Relaxed structures: P63mc MgTe(10-10) on P63/mmc WSe2(0001)

2 cells of MgTe(10-10) on 7 of WSe2(0001), with [1-213] along [5-4-10]; the film is strained by +1.7% and −4.2% in the plane and +1.3% along its normal. The learned potential PET-MAD placed the film on the substrate, for up to three pairs of terminations. DFT then relaxed up to 6 Å on each side of the interface, with the rest of the substrate held and the rest of the film rigid, and the same atoms of each slab alone.

The interface (20 Mg, 56 Se, 20 Te and 28 W atoms), relaxed in r2SCAN+rVV10:
124
Lattice="-1.6497 8.5719 0 -6.5986 -5.7146 0 0 0 57.6" pbc="T T F"
Se -6.592 -1.912 6.864
Se -3.293 -1.912 6.864
Se -4.942 0.946 6.864
Se -1.643 0.946 6.864
Se -6.592 3.803 6.864
Se -3.293 3.803 6.864
Se -1.643 6.66 6.864
W -6.595 -3.817 8.527
W -4.945 -0.959 8.527
W -1.646 -0.959 8.527
W -6.595 1.898 8.527
W -3.296 1.898 8.527
W -4.945 4.755 8.527
W -1.646 4.755 8.527
Se -6.595 -1.912 10.188
Se -3.296 -1.912 10.188
Se -4.945 0.945 10.188
Se -1.646 0.945 10.188
Se -6.595 3.803 10.188
Se -3.296 3.803 10.188
Se -1.646 6.66 10.188
Se -6.599 -3.81 13.504
Se -4.949 -0.952 13.504
Se -1.65 -0.952 13.504
Se -6.599 1.905 13.504
Se -3.299 1.905 13.504
Se -4.949 4.762 13.504
Se -1.65 4.762 13.504
W -6.599 -1.905 15.17
W -3.299 -1.905 15.17
W -4.949 0.952 15.17
W -1.65 0.952 15.17
W -6.599 3.81 15.17
W -3.299 3.81 15.17
W -1.65 6.667 15.17
Se -6.599 -3.81 16.836
Se -4.949 -0.952 16.836
Se -1.65 -0.952 16.836
Se -6.599 1.905 16.836
Se -3.299 1.905 16.836
Se -4.949 4.762 16.836
Se -1.65 4.762 16.836
Se -6.599 -1.905 20.046
Se -3.299 -1.905 20.046
Se -4.949 0.952 20.046
Se -1.65 0.952 20.046
Se -6.599 3.81 20.046
Se -3.299 3.81 20.046
Se -1.65 6.667 20.046
W -6.599 -3.81 21.712
W -4.949 -0.952 21.712
W -1.65 -0.952 21.712
W -6.599 1.905 21.712
W -3.299 1.905 21.712
W -4.949 4.762 21.712
W -1.65 4.762 21.712
Se -6.599 -1.905 23.378
Se -3.299 -1.905 23.378
Se -4.949 0.952 23.378
Se -1.65 0.952 23.378
Se -6.599 3.81 23.378
Se -3.299 3.81 23.378
Se -1.65 6.667 23.378
Se -6.6 -3.821 26.611
Se -4.954 -0.955 26.61
Se -1.661 -0.963 26.601
Se -6.601 1.895 26.607
Se -3.303 1.891 26.616
Se -4.952 4.744 26.618
Se -1.659 4.743 26.606
W -6.601 -1.91 28.27
W -3.309 -1.917 28.27
W -4.955 0.944 28.286
W -1.651 0.935 28.278
W -6.604 3.795 28.28
W -3.299 3.791 28.283
W -1.661 6.65 28.26
Se -6.599 -3.808 29.934
Se -4.954 -0.962 29.95
Se -1.659 -0.98 29.927
Se -6.626 1.889 29.929
Se -3.292 1.886 29.948
Se -1.651 4.754 29.945
Se -4.95 4.752 29.953
Te -5.16 1.814 33.148
Te -1.049 0.427 33.161
Mg -4.361 4.326 33.544
Mg -6.826 -2.828 33.735
Te -4.297 -2.265 34.568
Mg -3.345 0.423 34.616
Mg -7.472 1.854 34.586
Te -1.871 4.895 34.551
Mg -4.615 -3.192 37.22
Te -3.049 1.327 37.228
Te -7.179 2.742 37.212
Mg -2.148 3.97 37.21
Te -6.36 -1.545 38.617
Mg -1.315 -0.331 38.581
Mg -5.44 1.098 38.581
Te -3.885 5.598 38.617
Mg -6.681 -2.473 41.227
Te -0.994 0.596 41.191
Te -5.118 2.025 41.191
Mg -4.206 4.67 41.227
Te -4.298 -2.26 42.614
Mg -3.377 0.384 42.578
Mg -7.502 1.812 42.578
Te -1.823 4.884 42.614
Mg -4.619 -3.187 45.225
Te -3.056 1.31 45.189
Te -7.18 2.739 45.189
Mg -2.144 3.956 45.225
Mg -1.331 -0.373 46.517
Mg -5.456 1.056 46.517
Te -6.37 -1.575 46.653
Te -3.896 5.568 46.653
Te -1.02 0.52 49.158
Te -5.144 1.948 49.158
Mg -6.685 -2.478 49.336
Mg -4.21 4.665 49.336
Mg -3.563 -0.153 49.92
Mg -7.687 1.275 49.92
Te -4.384 -2.505 50.838
Te -1.91 4.638 50.838

The strained slab of P63mc MgTe(10-10) alone (20 Mg and 20 Te atoms), relaxed in r2SCAN+rVV10:
40
Lattice="-1.6497 8.5719 0 -6.5986 -5.7146 0 0 0 32" pbc="T T F"
Te -1.101 0.309 7.063
Te -5.226 1.738 7.063
Mg -6.884 -3.056 7.996
Mg -4.408 4.086 7.996
Mg -3.403 0.334 8.562
Mg -7.528 1.76 8.562
Te -4.338 -2.38 8.75
Te -1.864 4.761 8.751
Te -3.087 1.229 11.251
Te -7.211 2.658 11.251
Mg -4.653 -3.279 11.386
Mg -2.179 3.864 11.386
Te -6.376 -1.59 12.716
Mg -1.331 -0.375 12.68
Mg -5.456 1.053 12.68
Te -3.901 5.553 12.716
Mg -6.697 -2.518 15.327
Te -1.01 0.551 15.291
Te -5.134 1.98 15.291
Mg -4.222 4.626 15.327
Te -4.314 -2.304 16.713
Mg -3.393 0.339 16.677
Mg -7.518 1.768 16.677
Te -1.839 4.839 16.713
Mg -4.635 -3.232 19.324
Te -3.072 1.266 19.288
Te -7.197 2.694 19.288
Mg -2.16 3.911 19.324
Mg -1.347 -0.417 20.616
Mg -5.472 1.011 20.616
Te -6.386 -1.62 20.752
Te -3.912 5.523 20.752
Te -1.036 0.475 23.258
Te -5.16 1.904 23.258
Mg -6.701 -2.523 23.435
Mg -4.226 4.62 23.435
Mg -3.579 -0.198 24.019
Mg -7.703 1.231 24.019
Te -4.4 -2.549 24.937
Te -1.926 4.594 24.937
